Relaxed surfaces of WRh3 (P63/mmc)

Miller indices refer to the conventional cell with roughly a = 5.5 Å, c = 4.3 Å. A slab's termination, or an adsorbate's site, needn't be the most stable one. Unless it was free, the lattice is the bulk crystal's, which may come from another functional.

A (0001) slab (18 Rh and 6 W atoms), relaxed in r2SCAN:
24
Lattice="5.4667 0 0 -2.7333 4.7343 0 0 0 25.5902" pbc="T T F"
Rh 1.408 0.813 7.385
Rh 4.058 0.813 7.385
Rh 2.733 3.108 7.385
W 0 3.156 7.518
Rh 0 1.566 9.544
W 2.733 1.578 9.457
Rh -1.377 3.951 9.544
Rh 1.377 3.951 9.544
Rh 1.367 0.789 11.715
Rh 4.099 0.789 11.715
W 0 3.156 11.714
Rh 2.733 3.155 11.715
Rh 0 1.579 13.876
W 2.733 1.578 13.877
Rh -1.366 3.945 13.876
Rh 1.366 3.945 13.876
Rh 1.356 0.783 16.046
Rh 4.11 0.783 16.046
Rh 2.733 3.168 16.046
W 0 3.156 16.133
W 2.733 1.578 18.072
Rh 0 1.626 18.205
Rh -1.325 3.921 18.205
Rh 1.325 3.921 18.205

A (10-10) slab (18 Rh and 6 W atoms), relaxed in r2SCAN:
24
Lattice="4.3401 0 0 0 5.4667 0 0 0 27.3621" pbc="T T F"
Rh 3.255 1.378 7.452
Rh 3.255 4.089 7.452
Rh 1.085 0 8.127
W 1.085 2.733 8.24
W 3.255 0 9.651
Rh 3.255 2.733 9.782
Rh 1.085 1.353 10.526
Rh 1.085 4.114 10.526
Rh 3.255 1.356 12.117
Rh 3.255 4.111 12.117
W 1.085 0 12.922
Rh 1.085 2.733 12.88
W 3.255 2.733 14.44
Rh 3.255 0 14.482
Rh 1.085 1.378 15.245
Rh 1.085 4.089 15.245
Rh 3.255 1.381 16.836
Rh 3.255 4.086 16.836
Rh 1.085 0 17.58
W 1.085 2.733 17.711
W 3.255 0 19.122
Rh 3.255 2.733 19.235
Rh 1.085 1.355 19.91
Rh 1.085 4.111 19.91

A (20-21) slab (30 Rh and 10 W atoms), relaxed in r2SCAN:
40
Lattice="5.4667 0 0 2.7333 9.8873 0 0 0 23.4012" pbc="T T F"
Rh 5.467 0.044 7.395
Rh 4.098 5.203 7.425
Rh 6.835 5.203 7.425
W 2.733 0.26 7.548
Rh 1.35 2.409 7.709
Rh 4.117 2.409 7.709
Rh 5.467 7.591 7.678
W 2.733 7.359 7.834
W 2.733 4.021 9.313
Rh 5.467 4.012 9.455
Rh 4.102 8.948 9.485
Rh 6.831 8.948 9.485
W 5.467 1.35 9.708
Rh 2.733 1.336 9.831
Rh 4.115 6.294 9.804
Rh 6.818 6.294 9.804
Rh 1.355 2.872 11.498
Rh 4.112 2.872 11.498
W 2.733 7.834 11.534
Rh 5.467 7.814 11.554
Rh 2.733 5.16 11.848
Rh 1.355 0.214 11.904
Rh 4.112 0.214 11.904
W 5.467 5.14 11.867
Rh 2.733 1.751 13.571
Rh 4.085 6.68 13.597
Rh 6.849 6.68 13.597
W 5.467 1.737 13.693
Rh 1.369 4.026 13.916
Rh 4.098 4.026 13.916
Rh 2.733 8.962 13.946
W 5.467 8.953 14.088
W 5.467 5.615 15.567
Rh 1.35 0.677 15.693
Rh 4.117 0.677 15.693
Rh 2.733 5.383 15.723
W 2.733 2.827 15.853
Rh 5.467 3.043 16.006
Rh 4.102 7.771 15.977
Rh 6.831 7.771 15.977

A (30-31) slab (42 Rh and 14 W atoms), relaxed in r2SCAN:
56
Lattice="5.4667 0 0 2.7333 13.8543 0 0 0 24.3801" pbc="T T F"
Rh 5.467 0.249 7.393
Rh 1.359 2.687 7.48
Rh 4.108 2.687 7.48
W 2.733 0.561 7.583
Rh 4.099 9.526 8.14
Rh 6.834 9.526 8.14
Rh 5.467 11.924 8.061
W 2.733 11.727 8.229
Rh 1.367 6.82 8.827
Rh 4.099 6.82 8.827
W 2.733 4.536 8.913
Rh 5.467 4.54 8.861
W 5.467 1.954 9.554
Rh 2.733 1.965 9.698
Rh 4.097 13.528 9.66
Rh 6.837 13.528 9.66
W 2.733 8.617 10.183
Rh 5.467 8.657 10.31
Rh 4.11 10.948 10.341
Rh 6.823 10.948 10.341
W 5.467 6.083 10.956
Rh 1.351 3.738 11.088
Rh 4.116 3.738 11.088
Rh 2.733 6.03 11.069
W 2.733 12.725 11.839
Rh 5.467 12.706 11.849
Rh 1.356 1.17 11.893
Rh 4.111 1.17 11.893
Rh 4.111 7.831 12.487
Rh 6.823 7.831 12.487
Rh 2.733 10.149 12.531
W 5.467 10.13 12.542
Rh 2.733 2.97 13.311
Rh 1.351 5.263 13.292
Rh 4.116 5.263 13.292
W 5.467 2.918 13.425
Rh 4.09 11.907 14.04
Rh 6.844 11.907 14.04
Rh 5.467 0.344 14.071
W 2.733 0.384 14.197
Rh 2.733 7.036 14.682
Rh 4.103 9.327 14.72
Rh 6.83 9.327 14.72
W 5.467 7.047 14.826
W 2.733 4.465 15.467
Rh 5.467 4.46 15.519
Rh 1.367 2.181 15.553
Rh 4.099 2.181 15.553
W 5.467 11.128 16.151
Rh 4.101 13.329 16.24
Rh 6.833 13.329 16.24
Rh 2.733 10.931 16.319
W 2.733 8.44 16.797
Rh 1.359 6.314 16.9
Rh 4.108 6.314 16.9
Rh 5.467 8.752 16.988
